Relaxed point defects in NaScSe2 (R-3m)

Each is one defect in a periodic cell, named by the atoms that it adds and removes. Nearby atoms may have rearranged, and its site needn't be the most stable one. Unless it was free, the lattice is the bulk crystal's, which may come from another functional.

One interstitial Se atom (Na12Sc12Se25, charge -2), loosely relaxed in r2SCAN:
49
Lattice="-7.8548 2.2675 -6.8789 -1.9637 -7.9361 -6.8789 -9.8184 1.1337 6.8789" pbc="T T T"
Na -9.798 -5.656 -13.699
Sc -9.829 -3.486 -10.077
Se -5.871 -5.661 -8.741
Se -7.837 -2.257 -8.739
Se -11.783 -2.229 -8.736
Se -9.939 -5.741 -8.629
Na -3.942 -4.556 -6.893
Na -15.733 -4.522 -6.851
Na -5.92 -1.127 -6.893
Na -11.823 -4.475 -6.839
Na -7.854 -4.536 -6.831
Na -13.707 -1.11 -6.834
Na -9.807 -1.111 -6.845
Se -13.769 -3.425 -4.968
Se -5.86 -3.381 -4.975
Se -3.935 -6.862 -4.887
Se -7.769 -6.774 -4.909
Se -9.751 -3.342 -4.908
Se -11.809 -0.015 -4.916
Se -7.91 0.026 -4.888
Se -17.714 -3.426 -4.839
Sc -13.738 -5.808 -3.613
Sc -3.793 -2.19 -3.595
Sc -11.778 -2.335 -3.465
Sc -13.804 1.173 -3.468
Sc -5.832 -5.623 -3.436
Sc -15.793 -2.317 -3.426
Sc -7.785 -2.238 -3.436
Sc -9.82 1.133 -3.434
Sc -9.708 -5.603 -3.236
Sc -5.969 1.17 -3.2
Se -13.822 -1.178 -2.01
Se -9.769 -1.206 -1.951
Se -11.82 2.345 -1.952
Se -11.792 -4.524 -1.894
Se -5.858 -1.155 -1.86
Se -15.704 2.254 -1.894
Se -7.731 -4.465 -1.845
Se -1.943 -1.122 -1.816
Na -11.815 -0.019 -0.763
Na -9.818 -3.429 0.027
Na -7.823 -0.067 0.037
Na -3.903 -0.001 0.031
Se -11.77 0.001 1.751
Se -7.887 -2.276 1.911
Se -11.808 -2.804 1.99
Se -14.218 1.377 1.993
Se -9.332 1.413 1.987
Sc -9.935 -1.059 3.267

One interstitial Sc atom (Na12Sc13Se24, charge +3), loosely relaxed in r2SCAN:
49
Lattice="-7.8548 2.2675 -6.8789 -1.9637 -7.9361 -6.8789 -9.8184 1.1337 6.8789" pbc="T T T"
Sc -9.853 -3.502 -10.285
Se -5.931 -5.728 -8.878
Se -7.928 -2.277 -8.875
Se -9.865 -5.695 -8.773
Se -11.781 -2.302 -8.778
Na -3.954 -5.149 -7.045
Na -6.438 -0.855 -7.043
Na -19.606 -4.519 -6.852
Na -15.694 -4.479 -6.89
Na -7.87 -4.547 -6.94
Na -11.766 -4.479 -6.827
Na -13.774 -1.151 -6.834
Na -9.88 -1.136 -6.845
Se -7.821 -6.771 -4.968
Se -17.707 -3.419 -4.96
Se -9.774 -3.385 -4.97
Se -5.843 -3.369 -4.993
Se -3.944 -6.86 -4.912
Se -13.752 -3.398 -4.912
Se -11.828 -0.025 -4.914
Se -7.913 0.016 -4.911
Sc -15.791 -2.314 -3.463
Sc -11.723 -2.302 -3.474
Sc -13.747 1.201 -3.471
Sc -5.887 -5.726 -3.411
Sc -13.655 -5.627 -3.425
Sc -9.743 -5.625 -3.449
Sc -7.903 -2.235 -3.409
Sc -9.871 1.103 -3.428
Sc -5.996 1.155 -3.404
Sc -3.908 -2.253 -3.082
Se -7.799 -4.504 -1.955
Se -11.72 -4.534 -1.942
Se -9.8 -1.167 -1.924
Se -13.765 -1.147 -1.869
Se -5.921 -1.116 -1.897
Se -1.908 -1.102 -1.879
Se -15.675 2.319 -1.94
Se -11.801 2.301 -1.922
Na -11.242 0.311 -0.12
Na -9.763 -3.417 -0.016
Na -3.964 -0.045 0.035
Na -7.798 -0.013 0.051
Sc -13.735 -1.129 0.686
Se -11.817 -2.246 1.887
Se -13.746 1.091 1.891
Se -7.857 -2.274 1.967
Se -9.75 1.172 1.973
Sc -9.738 -1.078 3.457

One interstitial Sc atom (Na12Sc13Se24, charge +2, atomic moments summing to 0.7 μB), loosely relaxed in r2SCAN:
49
Lattice="-7.8548 2.2675 -6.8789 -1.9637 -7.9361 -6.8789 -9.8184 1.1337 6.8789" pbc="T T T"
Sc -9.865 -3.466 -10.288
Se -5.935 -5.716 -8.864
Se -7.915 -2.284 -8.86
Se -9.862 -5.693 -8.784
Se -11.791 -2.307 -8.752
Na -3.954 -5.135 -7.045
Na -6.425 -0.858 -7.038
Na -7.888 -4.555 -6.935
Na -19.603 -4.516 -6.852
Na -15.702 -4.476 -6.886
Na -9.889 -1.125 -6.859
Na -11.763 -4.474 -6.832
Na -13.759 -1.141 -6.839
Se -7.815 -6.784 -4.958
Se -9.783 -3.376 -4.956
Se -5.896 -3.4 -5.006
Se -3.945 -6.857 -4.92
Se -17.704 -3.417 -4.942
Se -13.75 -3.395 -4.913
Se -11.816 -0.018 -4.916
Se -7.913 0.015 -4.917
Sc -9.743 -5.626 -3.452
Sc -15.777 -2.309 -3.454
Sc -11.743 -2.295 -3.464
Sc -13.751 1.182 -3.463
Sc -5.869 -5.7 -3.406
Sc -13.678 -5.648 -3.429
Sc -7.871 -2.233 -3.405
Sc -9.86 1.112 -3.427
Sc -5.973 1.126 -3.409
Sc -3.908 -2.258 -3.198
Se -11.726 -4.536 -1.947
Se -7.808 -4.509 -1.945
Se -9.801 -1.166 -1.929
Se -13.755 -1.139 -1.853
Se -5.929 -1.121 -1.873
Se -1.895 -1.094 -1.878
Se -15.681 2.315 -1.944
Se -11.801 2.3 -1.928
Na -11.254 0.306 -0.123
Na -9.762 -3.424 -0.01
Na -3.957 -0.065 0.018
Na -7.795 -0.015 0.046
Sc -13.738 -1.131 0.742
Se -11.774 -2.28 1.885
Se -13.753 1.147 1.886
Se -7.854 -2.276 1.968
Se -9.752 1.171 1.963
Sc -9.767 -1.088 3.452

Se in place of one Na atom (Na11Sc12Se25, charge +1), relaxed in r2SCAN:
48
Lattice="-7.8548 2.2675 -6.8789 -1.9637 -7.9361 -6.8789 -9.8184 1.1337 6.8789" pbc="T T T"
Sc -9.823 -3.441 -10.329
Se -5.861 -5.623 -8.782
Se -11.784 -2.256 -8.786
Se -7.858 -2.269 -8.823
Se -9.81 -5.651 -8.743
Se -7.864 1.12 -7.393
Na -3.876 -4.605 -6.866
Na -11.792 -4.533 -6.872
Na -7.853 -4.545 -6.874
Na -9.814 -1.197 -6.888
Na -15.716 -4.489 -6.807
Na -5.868 -1.22 -6.838
Se -13.737 -3.315 -4.987
Se -9.795 -3.337 -4.968
Se -11.739 0.022 -4.978
Se -7.907 -6.828 -4.864
Se -3.95 -6.816 -4.892
Se -17.673 -3.416 -4.923
Se -5.925 -3.44 -4.95
Se -7.834 0.016 -4.782
Sc -13.715 -5.505 -3.519
Sc -9.859 -5.519 -3.491
Sc -4.027 -2.372 -3.501
Sc -13.646 1.029 -3.512
Sc -5.906 -5.709 -3.389
Sc -15.735 -2.264 -3.442
Sc -7.854 -2.286 -3.356
Sc -11.765 -2.223 -3.418
Sc -9.812 1.184 -3.362
Sc -5.843 1.187 -3.381
Se -11.782 -4.474 -1.971
Se -15.701 2.403 -1.954
Se -7.87 -4.521 -1.901
Se -13.749 -1.11 -1.913
Se -9.808 -1.127 -1.895
Se -5.835 -1.128 -1.913
Se -1.987 -0.963 -1.942
Se -11.838 2.247 -1.882
Na -9.854 -3.459 0.014
Na -5.904 -3.362 -0.025
Na -11.778 -0.003 0.03
Na -7.856 0.003 0.022
Na -3.944 0.09 0.065
Se -11.791 -2.266 1.944
Se -7.866 -2.255 1.933
Se -9.826 1.152 1.946
Se -13.715 1.122 1.996
Sc -9.821 -1.191 3.405

Se in place of one Na atom (Na11Sc12Se25, charge +3), relaxed in r2SCAN:
48
Lattice="-7.8548 2.2675 -6.8789 -1.9637 -7.9361 -6.8789 -9.8184 1.1337 6.8789" pbc="T T T"
Sc -9.805 -3.388 -10.354
Se -9.812 -5.667 -8.862
Se -5.933 -5.633 -8.86
Se -11.808 -2.306 -8.875
Se -7.84 -2.323 -8.859
Na -11.772 -4.561 -6.881
Na -7.909 -4.568 -6.912
Na -3.97 -4.471 -6.882
Na -9.826 -1.231 -6.929
Na -5.859 -1.193 -6.883
Na -15.624 -4.571 -6.834
Se -3.79 -6.868 -5.18
Se -17.797 -3.476 -5.167
Se -7.839 0.124 -5.152
Se -5.966 -3.447 -4.972
Se -11.754 0.017 -5.008
Se -7.892 -6.816 -4.897
Se -13.702 -3.402 -4.881
Se -9.855 -3.43 -4.897
Sc -4.061 -2.348 -3.513
Sc -11.748 -2.144 -3.508
Sc -13.63 1.109 -3.504
Sc -5.877 1.129 -3.475
Sc -9.759 1.16 -3.477
Sc -13.771 -5.679 -3.406
Sc -9.868 -5.701 -3.405
Sc -6.022 -5.635 -3.368
Sc -7.893 -2.365 -3.394
Sc -15.574 -2.192 -3.369
Se -9.795 -1.107 -1.98
Se -5.929 -1.142 -1.993
Se -11.743 2.28 -1.99
Se -7.889 -4.539 -1.878
Se -13.669 -1.09 -1.91
Se -11.801 -4.699 -1.696
Se -1.84 -1.067 -1.716
Se -15.835 2.327 -1.717
Na -4.012 0.042 -0.052
Se -11.787 -6.794 -0.004
Na -5.893 -3.405 -0.004
Na -9.805 -3.305 0.049
Na -11.728 0.032 0.034
Na -7.868 0.02 -0.003
Se -11.796 -2.22 1.976
Se -7.829 -2.235 1.99
Se -13.709 1.095 1.973
Se -9.824 1.13 1.985
Sc -9.828 -1.152 3.472

Se in place of one Na atom (Na11Sc12Se25, charge -1), loosely relaxed in r2SCAN:
48
Lattice="-7.8548 2.2675 -6.8789 -1.9637 -7.9361 -6.8789 -9.8184 1.1337 6.8789" pbc="T T T"
Sc -9.772 -3.443 -10.282
Se -5.895 -5.682 -8.796
Se -11.759 -2.3 -8.758
Se -7.813 -2.288 -8.786
Se -9.792 -5.711 -8.73
Na -15.783 -4.579 -6.857
Na -11.797 -4.572 -6.863
Na -7.838 -4.549 -6.882
Na -13.746 -1.178 -6.885
Na -9.737 -1.11 -6.877
Na -5.94 -1.027 -6.863
Na -4.111 -4.25 -6.846
Se -7.745 -6.86 -5.032
Se -13.757 -3.45 -4.959
Se -9.79 -3.413 -4.987
Se -11.741 0.012 -4.996
Se -17.631 -3.454 -4.857
Se -5.93 -3.425 -4.909
Se -7.858 -0.033 -4.877
Se -3.936 -6.887 -4.714
Sc -9.698 -5.804 -3.597
Sc -11.793 -2.2 -3.562
Sc -13.744 1.105 -3.476
Sc -5.884 -5.679 -3.352
Sc -15.701 -2.316 -3.444
Sc -7.855 -2.281 -3.396
Sc -3.913 -2.31 -3.438
Sc -5.885 1.1 -3.412
Sc -13.707 -5.732 -3.312
Sc -9.776 1.05 -3.34
Se -11.58 -4.523 -2.28
Se -1.954 -1.273 -2.011
Se -13.708 -1.136 -1.96
Se -15.683 2.249 -2.011
Se -7.865 -4.593 -1.921
Se -9.846 -1.209 -1.882
Se -5.856 -1.177 -1.888
Se -11.806 2.219 -1.898
Se -12.526 -5.396 -0.189
Na -9.963 -3.586 0.031
Na -7.83 -0.082 -0.008
Na -11.784 -0.029 0.026
Na -3.679 0.022 -0.036
Se -11.791 -2.323 1.942
Se -7.848 -2.33 1.887
Se -9.805 1.064 1.871
Se -13.734 1.103 1.957
Sc -9.808 -1.171 3.402

Se in place of one Na atom (Na11Sc12Se25, charge +2, atomic moments summing to 0.7 μB), relaxed in r2SCAN:
48
Lattice="-7.8548 2.2675 -6.8789 -1.9637 -7.9361 -6.8789 -9.8184 1.1337 6.8789" pbc="T T T"
Se -9.824 -5.658 -13.742
Sc -9.805 -3.421 -10.348
Se -5.926 -5.624 -8.866
Se -11.79 -2.317 -8.863
Se -7.849 -2.298 -8.859
Se -9.807 -5.68 -8.83
Na -15.655 -4.592 -6.859
Na -11.768 -4.548 -6.885
Na -7.881 -4.54 -6.905
Na -9.808 -1.161 -6.91
Na -5.888 -1.153 -6.862
Na -13.743 -1.137 -6.877
Se -3.759 -6.925 -5.161
Se -17.818 -3.537 -5.147
Se -5.916 -3.464 -4.956
Se -13.76 -3.369 -4.959
Se -9.826 -3.398 -4.957
Se -11.758 0.023 -4.995
Se -7.885 -6.801 -4.906
Se -7.838 -0.097 -4.926
Sc -13.756 -5.615 -3.452
Sc -4.025 -2.351 -3.491
Sc -11.759 -2.221 -3.491
Sc -13.634 1.108 -3.509
Sc -9.876 -5.633 -3.447
Sc -6.031 -5.627 -3.354
Sc -7.883 -2.314 -3.394
Sc -15.602 -2.18 -3.385
Sc -9.762 1.084 -3.438
Sc -5.886 1.069 -3.43
Se -11.801 -4.451 -1.954
Se -11.744 2.271 -1.984
Se -7.892 -4.552 -1.876
Se -5.88 -1.173 -1.921
Se -13.719 -1.074 -1.919
Se -9.814 -1.139 -1.924
Se -15.855 2.374 -1.751
Se -1.821 -1.005 -1.743
Na -13.753 -3.382 -0.021
Na -9.835 -3.37 0.031
Na -11.757 0.004 0.024
Na -7.87 0.012 0.002
Na -3.984 0.048 -0.029
Se -9.832 1.142 1.944
Se -11.787 -2.244 1.977
Se -7.847 -2.225 1.975
Se -13.715 1.086 1.979
Sc -9.826 -1.114 3.468

Se in place of one Sc atom (Na12Sc11Se25, charge -1), relaxed in r2SCAN:
48
Lattice="-7.8548 2.2675 -6.8789 -1.9637 -7.9361 -6.8789 -9.8184 1.1337 6.8789" pbc="T T T"
Sc -9.826 -3.41 -10.328
Se -9.818 -5.673 -8.793
Se -5.864 -5.68 -8.8
Se -7.878 -2.382 -8.817
Se -11.797 -2.264 -8.814
Na -15.788 -4.563 -6.955
Na -9.809 -0.91 -7.001
Na -3.917 -4.546 -6.853
Na -7.931 -4.566 -6.786
Na -11.694 -4.511 -6.81
Na -5.9 -1.372 -6.777
Se -9.795 -2.952 -5.238
Se -3.947 -6.795 -4.969
Se -17.668 -3.4 -4.971
Se -13.766 -3.413 -5.023
Se -11.836 0.11 -4.95
Se -7.827 0.108 -4.956
Se -5.887 -3.448 -4.934
Se -7.917 -6.845 -4.83
Sc -11.723 -2.216 -3.598
Sc -7.931 -2.203 -3.567
Sc -13.721 -5.661 -3.487
Sc -15.695 -2.302 -3.453
Sc -5.924 -5.697 -3.415
Se -9.832 -5.642 -3.393
Sc -3.927 -2.274 -3.439
Sc -5.882 1.138 -3.436
Sc -9.822 1.166 -3.438
Sc -13.795 1.085 -3.305
Se -11.717 -4.487 -2.046
Se -7.923 -4.496 -2.01
Se -9.822 -1.107 -1.956
Se -13.675 -1.255 -1.944
Se -5.91 -1.133 -1.947
Se -1.966 -1.088 -1.949
Se -11.754 2.27 -1.866
Se -15.711 1.803 -1.662
Na -11.693 -6.786 -0.103
Na -9.811 -3.373 -0.013
Na -5.872 -3.383 0
Na -11.785 -0.019 0.004
Na -7.853 -0.009 0.025
Na -3.957 0.022 -0.014
Se -11.763 -2.275 1.943
Se -7.845 -2.297 1.939
Se -13.738 1.121 1.927
Se -9.759 1.097 2.013
Sc -9.737 -1.196 3.553

Se in place of one Sc atom (Na12Sc11Se25, charge -3), loosely relaxed in r2SCAN:
48
Lattice="-7.8548 2.2675 -6.8789 -1.9637 -7.9361 -6.8789 -9.8184 1.1337 6.8789" pbc="T T T"
Sc -9.807 -3.387 -10.336
Se -9.809 -5.654 -8.813
Se -5.897 -5.653 -8.848
Se -7.847 -2.296 -8.815
Se -11.731 -2.244 -8.823
Na -4.002 -4.504 -6.867
Na -11.713 -4.42 -6.893
Na -9.809 -1.093 -6.858
Na -7.904 -4.551 -6.824
Na -15.573 -4.429 -6.849
Na -5.963 -1.35 -6.764
Se -7.579 -6.834 -5.135
Se -3.853 -6.799 -4.955
Se -17.644 -3.38 -4.963
Se -13.72 -3.364 -4.967
Se -9.806 -3.282 -5.002
Se -5.872 -3.407 -4.934
Se -11.799 0.029 -4.917
Se -7.841 0.019 -4.939
Sc -9.819 1.145 -3.467
Sc -13.855 1.316 -3.474
Sc -5.955 -5.672 -3.448
Sc -13.613 -5.629 -3.436
Sc -7.914 -2.361 -3.425
Sc -11.732 -2.31 -3.444
Sc -15.68 -2.243 -3.449
Sc -3.911 -2.243 -3.429
Sc -5.88 1.133 -3.447
Se -13.767 -1.107 -1.999
Se -11.748 2.293 -1.956
Se -7.717 -4.478 -1.865
Se -9.801 -1.11 -1.92
Se -5.872 -1.101 -1.937
Se -1.945 -1.124 -1.922
Se -11.952 -4.366 -1.809
Se -15.448 1.978 -1.433
Na -11.696 -6.738 -0.077
Na -9.807 -3.431 -0.083
Na -11.959 -0.079 -0.129
Na -5.84 -3.348 -0.007
Na -3.815 -0.018 -0.047
Na -7.83 0.076 0.062
Se -10.145 1.175 1.535
Se -11.799 -2.272 1.915
Se -7.861 -2.274 1.887
Se -13.764 1.138 1.961
Sc -9.786 -1.104 3.426
Se -8.471 1.001 3.51

Se in place of one Sc atom (Na12Sc11Se25, charge -2, atomic moments summing to 0.6 μB), relaxed in r2SCAN:
48
Lattice="-7.8548 2.2675 -6.8789 -1.9637 -7.9361 -6.8789 -9.8184 1.1337 6.8789" pbc="T T T"
Sc -9.811 -3.37 -10.337
Se -9.816 -5.643 -8.805
Se -5.935 -5.638 -8.813
Se -7.85 -2.256 -8.833
Se -11.722 -2.226 -8.81
Na -3.964 -4.538 -6.865
Na -15.613 -4.444 -6.854
Na -11.726 -4.402 -6.883
Na -9.782 -1.092 -6.861
Na -7.905 -4.533 -6.813
Na -5.943 -1.319 -6.784
Se -7.677 -6.874 -5.029
Se -17.664 -3.378 -4.959
Se -13.749 -3.349 -4.961
Se -9.8 -3.291 -5.004
Se -3.911 -6.796 -4.936
Se -5.869 -3.413 -4.929
Se -11.774 0.012 -4.923
Se -7.841 0.02 -4.933
Sc -13.724 -5.58 -3.411
Sc -5.935 -5.636 -3.371
Sc -7.91 -2.356 -3.43
Sc -11.719 -2.337 -3.448
Sc -15.711 -2.239 -3.447
Sc -3.899 -2.232 -3.44
Sc -9.807 1.142 -3.444
Sc -5.899 1.137 -3.445
Sc -13.748 1.164 -3.434
Se -13.757 -1.156 -1.972
Se -1.904 -1.101 -1.95
Se -11.921 -4.455 -1.862
Se -7.726 -4.477 -1.859
Se -9.806 -1.125 -1.914
Se -5.86 -1.101 -1.94
Se -11.746 2.272 -1.921
Se -15.515 2.032 -1.542
Na -9.812 -3.446 -0.084
Na -11.94 -0.105 -0.116
Na -11.733 -6.754 -0.025
Na -5.843 -3.346 -0.01
Na -7.855 0.038 0.006
Na -3.839 -0.032 -0.049
Se -10.177 1.21 1.587
Se -11.768 -2.26 1.917
Se -7.835 -2.265 1.895
Se -13.776 1.146 1.941
Se -8.307 1.101 3.286
Sc -9.729 -1.063 3.405

Na in place of one Se atom (Na13Sc12Se23, charge +1), loosely relaxed in r2SCAN:
48
Lattice="-7.8548 2.2675 -6.8789 -1.9637 -7.9361 -6.8789 -9.8184 1.1337 6.8789" pbc="T T T"
Sc -9.817 -3.313 -10.46
Se -5.936 -5.695 -8.796
Se -11.758 -2.315 -8.806
Se -7.904 -2.291 -8.797
Na -9.861 -5.628 -8.018
Na -15.724 -4.529 -6.905
Na -9.824 -1.143 -6.907
Na -7.537 -4.363 -6.738
Na -12.116 -4.338 -6.748
Se -7.868 -6.796 -5.014
Se -3.919 -6.799 -4.982
Se -9.822 -3.42 -5.021
Se -11.829 -0.028 -5
Se -7.848 0.002 -4.981
Se -17.685 -3.409 -4.936
Se -13.823 -3.383 -4.886
Se -5.816 -3.359 -4.908
Sc -9.878 1.094 -3.602
Sc -5.825 1.094 -3.564
Sc -9.807 -5.664 -3.479
Sc -5.878 -5.667 -3.462
Sc -7.846 -2.263 -3.465
Sc -13.723 -5.662 -3.424
Sc -15.743 -2.28 -3.369
Sc -11.789 -2.272 -3.437
Sc -3.892 -2.244 -3.403
Sc -13.753 1.13 -3.44
Se -7.853 -4.537 -1.959
Se -9.797 -1.095 -1.969
Se -11.728 2.266 -1.967
Se -11.763 -4.534 -1.944
Se -13.739 -1.129 -1.921
Se -5.918 -1.103 -1.926
Se -1.937 -1.118 -1.919
Se -15.697 2.282 -1.944
Na -11.756 0.016 -0.053
Na -11.77 -6.796 -0.009
Na -13.727 -3.399 -0.025
Na -9.818 -3.415 -0.027
Na -5.915 -3.416 -0.041
Na -15.701 0.016 -0.024
Na -3.941 0.003 -0.027
Na -7.842 -0.358 0.112
Se -11.78 -2.218 1.902
Se -13.71 1.115 1.909
Se -9.791 1.158 1.862
Se -7.878 -2.332 1.984
Sc -9.801 -1.111 3.446

Na in place of one Se atom (Na13Sc12Se23, charge +3), relaxed in r2SCAN:
48
Lattice="-7.8548 2.2675 -6.8789 -1.9637 -7.9361 -6.8789 -9.8184 1.1337 6.8789" pbc="T T T"
Na -9.802 -5.665 -13.739
Sc -9.804 -3.006 -10.6
Na -9.916 -5.646 -8.943
Se -5.993 -5.731 -8.79
Se -11.695 -2.334 -8.826
Se -7.959 -2.329 -8.792
Na -15.707 -4.511 -6.91
Na -9.801 -1.144 -6.881
Na -12.032 -4.366 -6.673
Na -7.629 -4.413 -6.677
Se -11.981 -0.119 -5.104
Se -7.846 -6.812 -4.97
Se -9.821 -3.394 -4.971
Se -13.841 -3.404 -4.867
Se -5.811 -3.359 -4.899
Se -3.827 -6.847 -4.832
Se -17.766 -3.454 -4.793
Se -7.844 0.098 -4.838
Sc -10.164 0.926 -3.765
Sc -5.559 0.95 -3.705
Sc -9.783 -5.651 -3.459
Sc -5.882 -5.668 -3.452
Sc -7.847 -2.267 -3.456
Sc -13.669 -5.675 -3.396
Sc -11.839 -2.327 -3.413
Sc -3.896 -2.25 -3.374
Sc -13.821 1.111 -3.416
Sc -15.745 -2.286 -3.339
Se -9.781 -1.025 -1.991
Se -11.661 2.241 -1.989
Se -11.757 -4.532 -1.903
Se -7.836 -4.529 -1.944
Se -13.754 -1.14 -1.905
Se -1.938 -1.122 -1.889
Se -5.9 -1.038 -1.948
Se -15.69 2.281 -1.905
Na -5.976 -3.449 -0.08
Na -11.709 0.047 -0.146
Na -13.758 -3.41 -0.028
Na -9.793 -3.404 -0.041
Na -15.721 -0.008 -0.029
Na -3.923 0.012 -0.001
Na -7.83 -0.285 0.19
Se -11.755 -2.064 1.793
Se -13.568 1.06 1.805
Se -9.774 1.161 1.908
Se -7.905 -2.341 2.005
Sc -9.785 -1.06 3.478

Na in place of one Se atom (Na13Sc12Se23, charge +2, atomic moments summing to 0.4 μB), loosely relaxed in r2SCAN:
48
Lattice="-7.8548 2.2675 -6.8789 -1.9637 -7.9361 -6.8789 -9.8184 1.1337 6.8789" pbc="T T T"
Sc -9.817 -3.233 -10.505
Se -5.964 -5.71 -8.788
Se -11.737 -2.332 -8.813
Se -7.932 -2.309 -8.791
Na -9.858 -5.613 -7.96
Na -15.733 -4.514 -6.906
Na -9.821 -1.135 -6.908
Na -12.161 -4.321 -6.718
Na -7.499 -4.336 -6.702
Se -7.87 -6.801 -5.029
Se -3.904 -6.807 -4.96
Se -9.828 -3.419 -5.034
Se -11.862 -0.047 -5.03
Se -7.845 0.018 -4.961
Se -17.706 -3.42 -4.904
Se -13.842 -3.382 -4.865
Se -5.791 -3.346 -4.888
Sc -9.958 1.047 -3.656
Sc -5.756 1.052 -3.608
Sc -9.793 -5.655 -3.486
Sc -5.881 -5.671 -3.47
Sc -7.85 -2.265 -3.474
Sc -13.706 -5.665 -3.419
Sc -11.81 -2.289 -3.432
Sc -3.882 -2.24 -3.385
Sc -13.778 1.121 -3.434
Sc -15.753 -2.287 -3.347
Se -7.843 -4.533 -1.963
Se -9.792 -1.072 -1.982
Se -11.705 2.257 -1.98
Se -11.758 -4.531 -1.944
Se -13.742 -1.13 -1.912
Se -5.918 -1.079 -1.935
Se -1.928 -1.113 -1.914
Se -15.693 2.283 -1.944
Na -11.746 0.025 -0.075
Na -11.766 -6.794 -0.007
Na -13.727 -3.403 -0.03
Na -9.807 -3.429 -0.033
Na -5.93 -3.423 -0.047
Na -15.703 0.016 -0.029
Na -3.932 0.002 -0.029
Na -7.848 -0.403 0.139
Se -11.769 -2.187 1.874
Se -13.677 1.109 1.883
Se -9.782 1.16 1.856
Se -7.887 -2.348 2.003
Sc -9.795 -1.095 3.453

Sc in place of one Se atom (Na12Sc13Se23, charge +1, atomic moments summing to 1.7 μB), loosely relaxed in r2SCAN:
48
Lattice="-7.8548 2.2675 -6.8789 -1.9637 -7.9361 -6.8789 -9.8184 1.1337 6.8789" pbc="T T T"
Sc -9.558 -3.148 -10.608
Sc -10.995 -4.987 -9.048
Se -11.691 -2.358 -8.802
Se -7.839 -2.239 -8.793
Se -5.932 -5.675 -8.736
Na -15.669 -4.564 -6.872
Na -7.853 -4.545 -6.865
Na -9.788 -1.195 -6.897
Na -11.948 -4.387 -6.36
Se -11.92 -0.155 -5.072
Se -17.565 -3.419 -4.992
Se -7.759 -0.088 -5.009
Se -7.812 -6.821 -4.945
Se -9.783 -3.419 -4.911
Se -5.834 -3.443 -4.949
Se -3.792 -6.889 -4.822
Se -13.824 -3.401 -4.824
Sc -9.894 0.765 -3.744
Sc -5.906 -5.661 -3.459
Sc -13.719 1.105 -3.459
Sc -9.786 -5.69 -3.412
Sc -11.8 -2.329 -3.363
Sc -7.8 -2.302 -3.435
Sc -3.888 -2.256 -3.431
Sc -15.708 -2.246 -3.36
Sc -5.903 1.148 -3.417
Sc -13.77 -5.691 -3.34
Se -11.639 2.215 -1.966
Se -11.755 -4.57 -1.876
Se -7.808 -4.576 -1.917
Se -9.777 -1.169 -1.937
Se -1.948 -1.155 -1.873
Se -13.712 -1.121 -1.89
Se -5.885 -1.136 -1.915
Se -15.643 2.255 -1.904
Na -13.721 -3.411 0.009
Na -9.758 -3.394 -0.018
Na -5.974 -3.431 -0.033
Na -15.64 -0.034 0.009
Na -7.819 0.005 0.001
Na -3.933 -0.032 0.002
Na -11.73 0.069 -0.032
Na -17.603 3.352 0.016
Se -11.745 -2.079 1.823
Se -7.866 -2.252 1.962
Se -13.746 1.155 1.974
Se -9.801 1.168 1.968
Sc -9.755 -1.062 3.467

Sc in place of one Se atom (Na12Sc13Se23, charge +3), loosely relaxed in r2SCAN:
48
Lattice="-7.8548 2.2675 -6.8789 -1.9637 -7.9361 -6.8789 -9.8184 1.1337 6.8789" pbc="T T T"
Sc -9.421 -2.664 -10.3
Sc -10.757 -5.133 -10.209
Se -11.638 -2.515 -8.942
Se -5.885 -5.7 -8.707
Se -7.667 -2.087 -8.569
Na -15.636 -4.554 -6.901
Na -9.837 -1.152 -6.868
Na -7.876 2.219 -6.873
Na -7.707 -4.444 -6.758
Na -11.901 -4.372 -6.661
Se -4.087 -6.671 -5.35
Se -12.032 -0.243 -5.138
Se -7.897 -6.837 -5.022
Se -13.875 -3.465 -4.861
Se -9.782 -3.362 -4.939
Se -5.867 -3.291 -4.929
Se -7.892 0.246 -4.559
Se -17.927 -3.47 -4.523
Sc -5.899 -5.666 -3.644
Sc -9.754 -5.647 -3.455
Sc -10.246 0.405 -3.51
Sc -13.774 1.102 -3.518
Sc -11.875 -2.462 -3.405
Sc -7.83 -2.328 -3.359
Sc -3.878 -2.276 -3.437
Sc -5.573 0.964 -3.412
Sc -13.696 -5.712 -3.345
Sc -15.687 -2.264 -3.256
Se -11.444 2.268 -2.116
Se -7.77 -4.613 -1.951
Se -11.76 -4.616 -1.886
Se -5.852 -1.183 -1.871
Se -1.933 -1.193 -1.897
Se -13.674 -1.083 -1.916
Se -15.584 2.321 -1.903
Se -9.851 -1.391 -1.77
Na -6.015 -3.525 -0.058
Na -11.695 0.145 -0.087
Na -13.675 -3.231 -0.026
Na -3.976 -0.123 -0.017
Na -9.817 -3.585 0.076
Na -7.883 -0.236 0.101
Na -15.589 0.102 0.072
Se -11.693 -1.966 1.789
Se -13.653 1.126 1.901
Se -9.76 1.22 1.917
Se -7.915 -2.362 1.997
Sc -9.689 -0.939 3.467
